Relaxed point defects in Zr5Ti7O24 (Pc)

Each is one defect in a periodic cell, named by the atoms that it adds and removes. Nearby atoms may have rearranged, and its site needn't be the most stable one. Unless it was free, the lattice is the bulk crystal's, which may come from another functional.

Sb in place of one Zr atom (O96SbTi28Zr19, atomic moments summing to 0.9 μB), loosely relaxed in r2SCAN:
144
Lattice="-10.7032 0 0.0163 -5.3497 0 -10.0206 0 -14.3918 0" pbc="T T T"
Zr -10.67 -13.246 -9.995
O -12.424 -7.352 -9.825
O -7.06 -7.353 -9.835
O -15.101 -7.044 -9.823
O -9.757 -7.028 -9.831
O -14.887 -11.919 -9.369
O -9.501 -11.771 -9.353
O -6.877 -2.462 -9.392
O -12.237 -2.441 -9.382
O -11.384 -9.519 -9.226
O -6.039 -9.543 -9.239
O -14.049 -4.857 -9.208
O -8.697 -4.852 -9.219
O -12.159 -12.007 -8.96
O -6.813 -12.041 -9.015
O -14.839 -2.347 -8.952
O -9.496 -2.343 -8.949
O -13.971 -9.605 -8.753
O -8.627 -9.512 -8.745
O -11.281 -4.751 -8.732
O -5.93 -4.766 -8.743
O -13.824 -0.115 -8.381
O -8.531 -0.048 -8.445
O -11.179 -14.278 -8.281
O -5.799 -14.247 -8.338
Ti -12.735 -8.351 -8.165
Ti -7.356 -8.31 -8.158
Ti -10.059 -6.016 -8.159
Ti -4.702 -6.023 -8.175
Zr -10.322 -10.691 -7.787
Zr -4.961 -10.721 -7.797
Zr -13.011 -3.617 -7.827
Zr -7.655 -3.608 -7.83
Ti -12.802 -13.167 -7.555
Ti -7.477 -13.186 -7.546
Ti -10.115 -1.198 -7.486
Ti -4.735 -1.202 -7.506
O -11.066 -7.35 -7.324
O -5.706 -7.352 -7.325
O -13.74 -7.028 -7.325
O -8.386 -7.006 -7.327
O -13.981 -11.89 -6.886
O -8.616 -11.877 -6.904
O -11.352 -2.406 -6.821
O -5.993 -2.422 -6.846
O -12.126 -9.507 -6.717
O -6.765 -9.516 -6.729
O -9.473 -4.871 -6.698
O -4.119 -4.885 -6.713
O -11.361 -11.955 -6.455
O -6.008 -11.97 -6.473
O -14.095 -2.398 -6.476
O -8.737 -2.372 -6.489
O -6.873 -4.776 -6.252
O -9.518 -9.575 -6.219
O -4.169 -9.589 -6.239
O -12.226 -4.775 -6.245
O -12.414 -14.058 -5.909
O -7.053 -14.091 -5.947
O -9.77 -0.115 -5.88
O -4.414 -0.122 -5.889
Ti -10.778 -8.331 -5.653
Ti -5.426 -8.346 -5.655
Ti -13.446 -6.037 -5.656
Ti -8.095 -6.026 -5.652
Zr -13.169 -10.769 -5.324
Zr -7.816 -10.765 -5.328
Zr -10.523 -3.656 -5.274
Zr -5.177 -3.656 -5.303
Ti -5.425 -13.176 -5.052
Ti -10.792 -13.17 -5.037
Zr -13.357 -1.154 -4.985
Zr -8.017 -1.15 -4.976
O -12.425 -7.362 -4.815
O -7.075 -7.367 -4.825
O -4.385 -7.059 -4.823
O -9.738 -7.046 -4.808
O -9.547 -11.936 -4.403
O -4.197 -11.949 -4.389
O -12.17 -2.606 -4.323
O -6.825 -2.602 -4.331
O -11.368 -9.535 -4.218
O -6.021 -9.546 -4.22
O -8.704 -4.866 -4.203
O -3.35 -4.886 -4.215
O -6.799 -12.053 -3.966
O -12.151 -12.027 -3.945
O -9.488 -2.378 -3.92
O -4.123 -2.406 -3.944
O -8.602 -9.631 -3.73
O -3.251 -9.633 -3.742
O -11.29 -4.86 -3.723
O -5.942 -4.859 -3.733
O -5.86 -14.339 -3.461
O -11.207 -14.321 -3.437
O -8.526 -0.097 -3.265
O -3.164 -0.13 -3.28
Ti -7.372 -8.362 -3.153
Ti -2.023 -8.369 -3.168
Ti -4.688 -6.064 -3.158
Ti -10.037 -6.063 -3.139
Zr -10.306 -10.764 -2.846
Zr -4.975 -10.775 -2.833
Zr -7.649 -3.671 -2.759
Zr -2.298 -3.687 -2.784
Ti -4.782 -1.229 -2.562
Ti -7.413 -13.203 -2.498
Ti -2.081 -13.197 -2.525
Ti -10.133 -1.193 -2.515
O -11.056 -7.392 -2.309
O -5.714 -7.388 -2.322
O -3.025 -7.054 -2.308
O -8.38 -7.044 -2.302
O -8.622 -11.944 -1.88
O -11.313 -2.473 -1.854
O -5.966 -2.5 -1.87
O -3.284 -11.952 -1.839
O -6.79 -9.531 -1.703
O -1.427 -9.548 -1.723
O -9.447 -4.869 -1.694
O -4.104 -4.898 -1.702
O -11.333 -12.078 -1.516
O -6.036 -12.024 -1.496
O -3.353 -2.45 -1.446
O -8.708 -2.366 -1.426
O -4.198 -9.606 -1.25
O -9.54 -9.629 -1.237
O -6.853 -4.805 -1.2
O -1.498 -4.81 -1.215
O -7.095 -14.26 -0.868
O -4.378 -0.312 -0.937
O -1.719 -14.227 -0.834
O -9.761 -0.216 -0.842
Ti -10.765 -8.372 -0.644
Ti -5.43 -8.347 -0.646
Ti -8.11 -6.046 -0.631
Ti -2.756 -6.047 -0.639
Zr -7.842 -10.765 -0.317
Zr -2.537 -10.676 -0.289
Zr -10.514 -3.608 -0.3
Zr -5.149 -3.616 -0.318
Sb -0.136 -13.232 -0.002
Ti -8.108 -1.189 0.009
Ti -2.785 -1.238 -0.024

Sb in place of one Zr atom (O96SbTi28Zr19, charge +1), relaxed in HSE06:
144
Lattice="-10.7032 0 0.0163 -5.3497 0 -10.0206 0 -14.3918 0" pbc="T T T"
O -7.073 -7.329 -9.763
O -15.118 -7.023 -9.787
O -9.767 -7.028 -9.796
O -12.411 -7.274 -9.747
O -9.518 -11.761 -9.406
O -6.909 -2.464 -9.403
O -12.254 -2.422 -9.415
O -14.898 -11.754 -9.33
O -11.374 -9.467 -9.152
O -6.039 -9.516 -9.174
O -8.682 -4.864 -9.182
O -14.057 -4.847 -9.181
O -12.17 -12.001 -9.058
O -6.835 -12.047 -9.027
O -14.84 -2.309 -9.003
O -9.509 -2.315 -9.01
O -13.976 -9.49 -8.682
O -8.596 -9.524 -8.736
O -5.911 -4.759 -8.723
O -11.251 -4.726 -8.724
O -8.492 -0.081 -8.49
O -13.848 -0.03 -8.515
O -5.817 -14.306 -8.35
O -11.142 -14.244 -8.37
Ti -12.707 -8.283 -8.106
Ti -7.351 -8.321 -8.098
Ti -10.062 -5.998 -8.131
Ti -4.709 -6.018 -8.128
Zr -12.995 -3.591 -7.852
Zr -10.307 -10.698 -7.813
Zr -4.959 -10.696 -7.755
Zr -7.647 -3.627 -7.818
Ti -12.786 -13.185 -7.623
Ti -7.451 -13.209 -7.611
Ti -10.117 -1.182 -7.546
Ti -4.771 -1.217 -7.539
O -5.671 -7.375 -7.251
O -11.05 -7.318 -7.263
O -13.729 -6.987 -7.278
O -8.37 -7.024 -7.28
O -13.947 -11.904 -6.896
O -8.624 -11.924 -6.927
O -11.315 -2.405 -6.861
O -5.955 -2.447 -6.862
O -12.127 -9.478 -6.673
O -9.461 -4.894 -6.663
O -4.134 -4.885 -6.667
O -6.762 -9.521 -6.631
O -14.054 -2.344 -6.552
O -11.361 -11.964 -6.509
O -5.997 -12.023 -6.535
O -8.728 -2.361 -6.544
O -9.547 -9.6 -6.222
O -4.178 -9.613 -6.161
O -12.243 -4.75 -6.245
O -6.886 -4.798 -6.235
O -7.044 -14.159 -6.028
O -12.409 -14.096 -6.005
O -9.778 -0.121 -5.924
O -4.426 -0.127 -5.933
Ti -5.41 -8.358 -5.577
Ti -10.763 -8.341 -5.614
Ti -8.063 -6.069 -5.609
Ti -13.428 -6.009 -5.622
Zr -13.133 -10.783 -5.388
Zr -7.881 -10.82 -5.358
Zr -10.537 -3.655 -5.301
Zr -5.187 -3.675 -5.275
Ti -10.805 -13.183 -5.093
Ti -5.499 -13.228 -5.108
Zr -8.029 -1.161 -5.01
Zr -13.367 -1.149 -5.02
O -12.426 -7.355 -4.775
O -7.053 -7.442 -4.777
O -9.723 -7.072 -4.772
O -4.379 -7.078 -4.77
O -9.638 -11.938 -4.4
O -4.305 -11.941 -4.375
O -6.847 -2.627 -4.357
O -12.188 -2.605 -4.34
O -7.01 -12.247 -4.172
O -11.349 -9.524 -4.166
O -8.682 -4.911 -4.172
O -3.347 -4.885 -4.183
O -12.218 -12.103 -4.032
O -9.494 -2.389 -3.967
O -4.136 -2.369 -3.986
O -5.9 -9.625 -3.947
O -8.561 -9.674 -3.715
O -3.179 -9.706 -3.709
O -11.263 -4.854 -3.728
O -5.921 -4.867 -3.719
O -5.858 -14.383 -3.513
O -11.215 -14.347 -3.478
O -8.539 -0.1 -3.317
O -3.162 -0.088 -3.322
Ti -7.396 -8.408 -3.059
Ti -1.984 -8.328 -3.112
Ti -10.032 -6.057 -3.122
Ti -4.691 -6.072 -3.114
Zr -10.321 -10.766 -2.822
Sb -4.663 -10.777 -2.844
Zr -7.634 -3.691 -2.777
Zr -2.273 -3.689 -2.784
Ti -7.47 -13.16 -2.589
Ti -2.028 -13.244 -2.559
Ti -10.132 -1.231 -2.563
Ti -4.787 -1.212 -2.584
O -11.071 -7.382 -2.284
O -5.718 -7.359 -2.268
O -3.024 -7.064 -2.273
O -8.39 -7.039 -2.265
O -3.231 -11.904 -1.892
O -11.281 -2.504 -1.868
O -5.933 -2.494 -1.893
O -5.902 -11.957 -1.796
O -8.604 -11.937 -1.828
O -9.462 -4.879 -1.671
O -4.102 -4.901 -1.671
O -11.355 -12.061 -1.566
O -1.484 -9.489 -1.643
O -6.985 -9.34 -1.485
O -8.664 -2.395 -1.485
O -3.326 -2.421 -1.479
O -4.3 -9.638 -1.284
O -9.626 -9.616 -1.214
O -6.87 -4.793 -1.189
O -1.512 -4.815 -1.204
O -9.732 -0.311 -0.956
O -4.384 -0.297 -0.963
O -1.744 -14.275 -0.927
O -7.089 -14.201 -0.942
Ti -10.793 -8.344 -0.593
Ti -5.483 -8.309 -0.603
Ti -8.117 -6.028 -0.611
Ti -2.752 -6.04 -0.6
Zr -10.51 -3.621 -0.291
Zr -5.152 -3.607 -0.33
Zr -7.933 -10.658 -0.219
Zr -2.481 -10.709 -0.228
Zr -5.359 -13.192 -0.097
Ti -8.094 -1.184 -0.089
Ti -2.757 -1.228 -0.068
Zr -10.679 -13.238 -0.005

Sb in place of one Zr atom (O96SbTi28Zr19, atomic moments summing to 0.9 μB), loosely relaxed in HSE06:
144
Lattice="-10.7032 0 0.0163 -5.3497 0 -10.0206 0 -14.3918 0" pbc="T T T"
O -12.412 -7.282 -9.769
O -7.074 -7.331 -9.805
O -15.113 -7.026 -9.809
O -9.764 -7.003 -9.812
O -9.501 -11.774 -9.371
O -12.256 -2.439 -9.401
O -6.91 -2.449 -9.401
O -14.866 -11.776 -9.341
O -11.347 -9.468 -9.165
O -6.028 -9.509 -9.205
O -14.054 -4.849 -9.196
O -8.692 -4.842 -9.204
O -12.154 -11.997 -8.978
O -6.81 -12.021 -8.985
O -14.85 -2.322 -8.983
O -9.51 -2.31 -8.996
O -13.941 -9.523 -8.73
O -8.584 -9.531 -8.725
O -5.916 -4.751 -8.736
O -11.262 -4.729 -8.729
O -13.847 -0.054 -8.465
O -8.496 -0.065 -8.467
O -11.162 -14.26 -8.314
O -5.816 -14.292 -8.33
Ti -4.709 -6.017 -8.15
Ti -12.714 -8.308 -8.138
Ti -7.354 -8.306 -8.128
Ti -10.064 -6.003 -8.145
Zr -10.298 -10.695 -7.795
Zr -4.95 -10.699 -7.784
Zr -13.007 -3.606 -7.845
Zr -7.654 -3.617 -7.828
Ti -12.793 -13.185 -7.583
Ti -7.45 -13.18 -7.578
Ti -10.114 -1.188 -7.522
Ti -4.771 -1.203 -7.529
O -11.049 -7.317 -7.281
O -5.693 -7.349 -7.298
O -13.733 -6.997 -7.3
O -8.377 -6.999 -7.311
O -13.949 -11.894 -6.898
O -8.604 -11.9 -6.894
O -5.968 -2.429 -6.859
O -11.325 -2.401 -6.846
O -12.123 -9.481 -6.688
O -6.765 -9.505 -6.69
O -9.473 -4.869 -6.685
O -4.135 -4.882 -6.688
O -11.359 -11.955 -6.469
O -5.986 -12 -6.508
O -14.074 -2.364 -6.529
O -8.728 -2.353 -6.535
O -9.535 -9.581 -6.212
O -4.174 -9.596 -6.204
O -12.247 -4.755 -6.245
O -6.889 -4.768 -6.246
O -7.051 -14.126 -5.99
O -12.417 -14.071 -5.947
O -9.783 -0.116 -5.9
O -4.434 -0.137 -5.915
Ti -5.43 -8.357 -5.612
Ti -10.767 -8.332 -5.629
Ti -13.444 -6.022 -5.64
Ti -8.082 -6.037 -5.634
Zr -13.138 -10.779 -5.374
Zr -7.834 -10.77 -5.321
Zr -10.541 -3.656 -5.292
Zr -5.184 -3.66 -5.289
Ti -10.791 -13.168 -5.06
Ti -5.474 -13.198 -5.08
Zr -13.381 -1.152 -5.015
Zr -8.032 -1.151 -5.003
O -12.432 -7.351 -4.792
O -7.08 -7.364 -4.807
O -4.388 -7.059 -4.798
O -9.739 -7.047 -4.792
O -4.226 -11.968 -4.421
O -9.609 -11.929 -4.391
O -12.189 -2.597 -4.335
O -6.838 -2.605 -4.348
O -11.357 -9.518 -4.186
O -6.026 -9.546 -4.16
O -8.696 -4.882 -4.187
O -3.347 -4.878 -4.2
O -6.947 -12.194 -4.094
O -12.181 -12.064 -3.978
O -9.498 -2.379 -3.963
O -4.136 -2.371 -3.969
O -3.196 -9.669 -3.727
O -8.589 -9.648 -3.705
O -5.921 -4.851 -3.73
O -11.272 -4.848 -3.725
O -5.824 -14.343 -3.46
O -11.185 -14.316 -3.436
O -8.51 -0.117 -3.288
O -3.141 -0.1 -3.302
Ti -7.383 -8.389 -3.104
Ti -1.992 -8.33 -3.132
Ti -10.032 -6.052 -3.129
Ti -4.689 -6.065 -3.14
Zr -10.347 -10.77 -2.823
Sb -4.712 -10.77 -2.836
Zr -7.631 -3.684 -2.778
Zr -2.283 -3.684 -2.785
Ti -10.123 -1.221 -2.55
Ti -4.778 -1.212 -2.561
Ti -7.446 -13.168 -2.537
Ti -2.046 -13.227 -2.533
O -11.058 -7.382 -2.303
O -5.696 -7.376 -2.308
O -8.379 -7.023 -2.287
O -3.016 -7.044 -2.295
O -3.27 -11.939 -1.858
O -11.284 -2.495 -1.869
O -5.932 -2.492 -1.883
O -8.664 -11.972 -1.839
O -1.46 -9.498 -1.677
O -9.462 -4.877 -1.679
O -4.102 -4.889 -1.69
O -6.07 -11.996 -1.564
O -11.399 -12.029 -1.514
O -6.932 -9.362 -1.542
O -8.671 -2.406 -1.471
O -3.324 -2.412 -1.467
O -9.601 -9.629 -1.225
O -4.211 -9.588 -1.213
O -6.864 -4.793 -1.199
O -1.514 -4.803 -1.209
O -7.105 -14.256 -0.894
O -1.752 -14.263 -0.904
O -9.743 -0.319 -0.925
O -4.387 -0.3 -0.94
Ti -10.771 -8.357 -0.619
Ti -5.453 -8.327 -0.621
Ti -8.109 -6.036 -0.623
Ti -2.757 -6.037 -0.616
Zr -7.873 -10.726 -0.284
Zr -10.509 -3.617 -0.301
Zr -5.15 -3.614 -0.322
Zr -2.477 -10.708 -0.238
Ti -8.107 -1.203 -0.059
Zr -10.689 -13.232 0.004
Zr -5.361 -13.213 -0.033
Ti -2.765 -1.214 -0.049

Sb in place of one Zr atom (O96SbTi28Zr19, charge -1), loosely relaxed in HSE06:
144
Lattice="-10.7032 0 0.0163 -5.3497 0 -10.0206 0 -14.3918 0" pbc="T T T"
Zr -10.732 -13.228 -10.006
O -12.414 -7.286 -9.777
O -7.081 -7.343 -9.839
O -15.113 -7.032 -9.824
O -9.767 -6.983 -9.821
O -14.853 -11.787 -9.356
O -9.509 -11.776 -9.367
O -12.256 -2.458 -9.391
O -6.912 -2.442 -9.399
O -11.33 -9.474 -9.171
O -6.032 -9.516 -9.234
O -14.048 -4.855 -9.205
O -8.694 -4.829 -9.216
O -6.801 -12.014 -8.969
O -14.858 -2.34 -8.97
O -9.515 -2.313 -8.987
O -12.139 -11.984 -8.898
O -13.929 -9.541 -8.747
O -8.583 -9.546 -8.69
O -5.918 -4.751 -8.746
O -11.268 -4.732 -8.731
O -8.504 -0.055 -8.457
O -13.854 -0.062 -8.449
O -11.176 -14.276 -8.281
O -5.819 -14.293 -8.314
Ti -12.715 -8.325 -8.161
Ti -7.363 -8.298 -8.153
Ti -10.065 -6.008 -8.157
Ti -4.703 -6.013 -8.169
Zr -10.302 -10.701 -7.789
Zr -4.949 -10.695 -7.799
Zr -13.012 -3.619 -7.841
Zr -7.657 -3.61 -7.833
Ti -12.804 -13.189 -7.557
Ti -7.452 -13.167 -7.561
Ti -10.106 -1.196 -7.504
Ti -4.767 -1.201 -7.517
O -11.049 -7.318 -7.292
O -5.708 -7.333 -7.334
O -13.737 -7.007 -7.312
O -8.382 -6.987 -7.329
O -13.956 -11.883 -6.924
O -8.602 -11.889 -6.884
O -5.969 -2.427 -6.855
O -11.322 -2.406 -6.837
O -12.117 -9.485 -6.699
O -6.764 -9.504 -6.746
O -4.135 -4.878 -6.703
O -9.481 -4.85 -6.7
O -5.984 -11.982 -6.495
O -14.071 -2.373 -6.518
O -8.715 -2.341 -6.532
O -11.367 -11.944 -6.43
O -6.889 -4.75 -6.253
O -9.526 -9.576 -6.205
O -4.181 -9.589 -6.224
O -12.248 -4.763 -6.246
O -7.054 -14.112 -5.973
O -12.426 -14.059 -5.911
O -9.782 -0.112 -5.885
O -4.435 -0.147 -5.905
Ti -5.452 -8.345 -5.656
Ti -13.454 -6.033 -5.653
Ti -10.767 -8.331 -5.64
Ti -8.094 -6.019 -5.648
Zr -13.135 -10.795 -5.383
Zr -7.819 -10.739 -5.31
Zr -10.545 -3.664 -5.285
Zr -5.182 -3.657 -5.293
Ti -5.45 -13.172 -5.065
Ti -10.782 -13.163 -5.035
Zr -2.685 -1.153 -5.017
Zr -8.029 -1.137 -4.989
O -12.43 -7.347 -4.804
O -7.088 -7.297 -4.818
O -4.392 -7.053 -4.82
O -9.747 -7.035 -4.805
O -4.142 -12.01 -4.496
O -9.592 -11.924 -4.394
O -6.136 -9.497 -4.303
O -12.195 -2.602 -4.334
O -6.839 -2.599 -4.343
O -11.345 -9.512 -4.198
O -8.705 -4.863 -4.196
O -3.348 -4.873 -4.213
O -6.907 -12.159 -4.051
O -9.504 -2.375 -3.967
O -4.144 -2.371 -3.961
O -12.156 -12.04 -3.945
O -3.184 -9.651 -3.76
O -8.605 -9.642 -3.694
O -11.278 -4.85 -3.722
O -5.92 -4.846 -3.734
O -11.174 -14.315 -3.424
O -5.81 -14.319 -3.429
O -8.503 -0.129 -3.264
O -3.134 -0.111 -3.281
Ti -1.982 -8.335 -3.15
Ti -4.686 -6.072 -3.159
Ti -7.371 -8.395 -3.128
Ti -10.026 -6.055 -3.134
Sb -4.711 -10.758 -2.87
Zr -10.358 -10.774 -2.821
Zr -7.626 -3.687 -2.777
Zr -2.29 -3.685 -2.782
Ti -2.052 -13.213 -2.509
Ti -7.439 -13.15 -2.5
Ti -10.118 -1.218 -2.547
Ti -4.779 -1.207 -2.545
O -11.048 -7.385 -2.314
O -5.675 -7.4 -2.34
O -8.37 -7.019 -2.306
O -3.005 -7.033 -2.319
O -8.72 -11.987 -1.862
O -11.288 -2.499 -1.873
O -5.931 -2.499 -1.878
O -3.261 -11.961 -1.827
O -1.432 -9.522 -1.711
O -9.465 -4.882 -1.683
O -4.103 -4.886 -1.703
O -6.903 -9.379 -1.569
O -11.4 -12.033 -1.496
O -8.681 -2.429 -1.462
O -3.326 -2.411 -1.458
O -6.254 -12.036 -1.38
O -9.584 -9.638 -1.228
O -6.859 -4.801 -1.206
O -1.515 -4.801 -1.21
O -4.11 -9.515 -1.135
O -7.109 -14.33 -0.882
O -1.751 -14.269 -0.889
O -9.752 -0.331 -0.91
O -4.393 -0.294 -0.922
Ti -10.76 -8.37 -0.637
Ti -5.416 -8.36 -0.635
Ti -8.104 -6.053 -0.633
Ti -2.767 -6.041 -0.628
Zr -7.851 -10.78 -0.318
Zr -10.51 -3.617 -0.31
Zr -5.152 -3.621 -0.319
Zr -2.482 -10.699 -0.24
Zr -10.695 -13.239 0.016
Ti -8.115 -1.225 -0.046
Ti -2.772 -1.206 -0.038

Mo in place of one Zr atom (MoO96Ti28Zr19, charge +2), loosely relaxed in r2SCAN:
144
Lattice="-10.7032 0 0.0163 -5.3497 0 -10.0206 0 -14.3918 0" pbc="T T T"
Zr -16.034 -13.252 -9.989
O -7.027 -7.427 -9.787
O -12.393 -7.336 -9.799
O -9.725 -7.064 -9.803
O -15.087 -7.046 -9.78
O -9.585 -11.798 -9.351
O -6.899 -2.458 -9.409
O -12.253 -2.44 -9.392
O -6.983 -12.152 -9.15
O -14.979 -11.678 -9.185
O -11.348 -9.514 -9.19
O -8.686 -4.876 -9.21
O -14.054 -4.844 -9.197
O -12.239 -12.058 -9.035
O -9.497 -2.355 -8.974
O -14.856 -2.317 -8.982
O -5.808 -9.548 -8.943
O -8.532 -9.589 -8.785
O -13.903 -9.572 -8.668
O -11.275 -4.758 -8.736
O -5.929 -4.76 -8.731
O -13.958 -14.361 -8.538
O -8.603 -0.052 -8.517
O -11.251 -14.31 -8.321
O -5.907 -14.309 -8.334
Ti -10.052 -6.02 -8.165
Ti -7.381 -8.355 -8.089
Ti -12.671 -8.29 -8.119
Ti -4.709 -6.015 -8.143
Zr -10.27 -10.672 -7.768
Zr -13.005 -3.612 -7.826
Zr -7.67 -3.606 -7.843
Ti -7.535 -13.178 -7.683
Mo -4.85 -10.625 -7.728
Ti -12.827 -13.185 -7.602
Ti -10.13 -1.201 -7.523
Ti -4.784 -1.195 -7.547
O -11.058 -7.326 -7.272
O -5.731 -7.312 -7.256
O -13.743 -7.019 -7.293
O -8.399 -7.027 -7.304
O -13.896 -11.782 -6.932
O -8.539 -11.832 -6.876
O -5.754 -11.884 -6.806
O -11.353 -2.397 -6.818
O -6.006 -2.386 -6.84
O -12.113 -9.483 -6.663
O -9.462 -4.865 -6.703
O -4.115 -4.872 -6.693
O -6.809 -9.488 -6.621
O -11.306 -11.958 -6.486
O -14.088 -2.356 -6.529
O -8.729 -2.343 -6.522
O -4.204 -9.603 -6.323
O -9.514 -9.54 -6.194
O -12.22 -4.771 -6.243
O -6.883 -4.757 -6.249
O -7.026 -13.946 -5.975
O -4.396 -0.102 -5.954
O -12.419 -14.036 -5.947
O -9.745 -0.089 -5.939
Ti -8.111 -5.999 -5.659
Ti -10.796 -8.319 -5.599
Ti -5.525 -8.254 -5.593
Ti -13.427 -6.029 -5.634
Zr -13.113 -10.786 -5.296
Zr -10.518 -3.652 -5.277
Zr -5.177 -3.65 -5.299
Zr -7.904 -10.685 -5.242
Ti -10.765 -13.163 -5.074
Ti -5.424 -13.25 -5.047
Zr -13.321 -1.166 -5.021
Zr -7.969 -1.105 -5.039
O -12.419 -7.354 -4.758
O -7.072 -7.337 -4.788
O -4.371 -7.077 -4.793
O -9.726 -7.041 -4.782
O -4.224 -11.931 -4.486
O -9.565 -11.921 -4.343
O -12.157 -2.617 -4.325
O -6.813 -2.579 -4.347
O -11.375 -9.548 -4.162
O -6.05 -9.53 -4.191
O -8.707 -4.862 -4.198
O -3.34 -4.896 -4.194
O -12.154 -12.065 -3.962
O -6.807 -12.035 -4.019
O -9.448 -2.368 -3.971
O -4.107 -2.398 -3.979
O -3.255 -9.643 -3.768
O -11.281 -4.865 -3.72
O -5.925 -4.853 -3.736
O -8.646 -9.598 -3.648
O -11.215 -14.36 -3.496
O -5.839 -14.348 -3.528
O -8.519 -0.075 -3.336
O -3.169 -0.119 -3.338
Ti -2.038 -8.394 -3.129
Ti -7.376 -8.343 -3.088
Ti -10.032 -6.06 -3.121
Ti -4.679 -6.054 -3.125
Zr -5.001 -10.82 -2.892
Zr -10.36 -10.776 -2.774
Zr -7.63 -3.67 -2.791
Zr -2.268 -3.714 -2.783
Ti -4.773 -1.251 -2.583
Ti -10.142 -1.236 -2.576
Ti -2.055 -13.265 -2.536
Ti -7.478 -13.165 -2.511
O -11.04 -7.404 -2.265
O -5.709 -7.384 -2.3
O -3.024 -7.077 -2.27
O -8.38 -7.035 -2.267
O -3.356 -12.049 -1.905
O -11.292 -2.522 -1.878
O -5.943 -2.505 -1.888
O -8.709 -12.013 -1.72
O -9.446 -4.885 -1.677
O -4.084 -4.912 -1.677
O -6.07 -12.039 -1.556
O -6.828 -9.503 -1.649
O -1.449 -9.534 -1.626
O -11.426 -12.048 -1.498
O -8.681 -2.417 -1.467
O -3.338 -2.445 -1.472
O -4.237 -9.668 -1.289
O -9.575 -9.649 -1.159
O -6.843 -4.802 -1.206
O -1.485 -4.845 -1.202
O -7.106 -14.293 -0.955
O -9.757 -0.312 -0.962
O -4.389 -0.332 -0.969
O -1.721 -14.322 -0.935
Ti -5.399 -8.377 -0.638
Ti -10.761 -8.33 -0.615
Ti -2.728 -6.087 -0.61
Ti -8.086 -6.029 -0.603
Zr -2.596 -10.84 -0.394
Zr -7.845 -10.695 -0.269
Zr -10.507 -3.63 -0.303
Zr -5.154 -3.63 -0.323
Ti -8.125 -1.22 -0.07
Ti -2.768 -1.238 -0.079
Zr -5.374 -13.273 -0.021
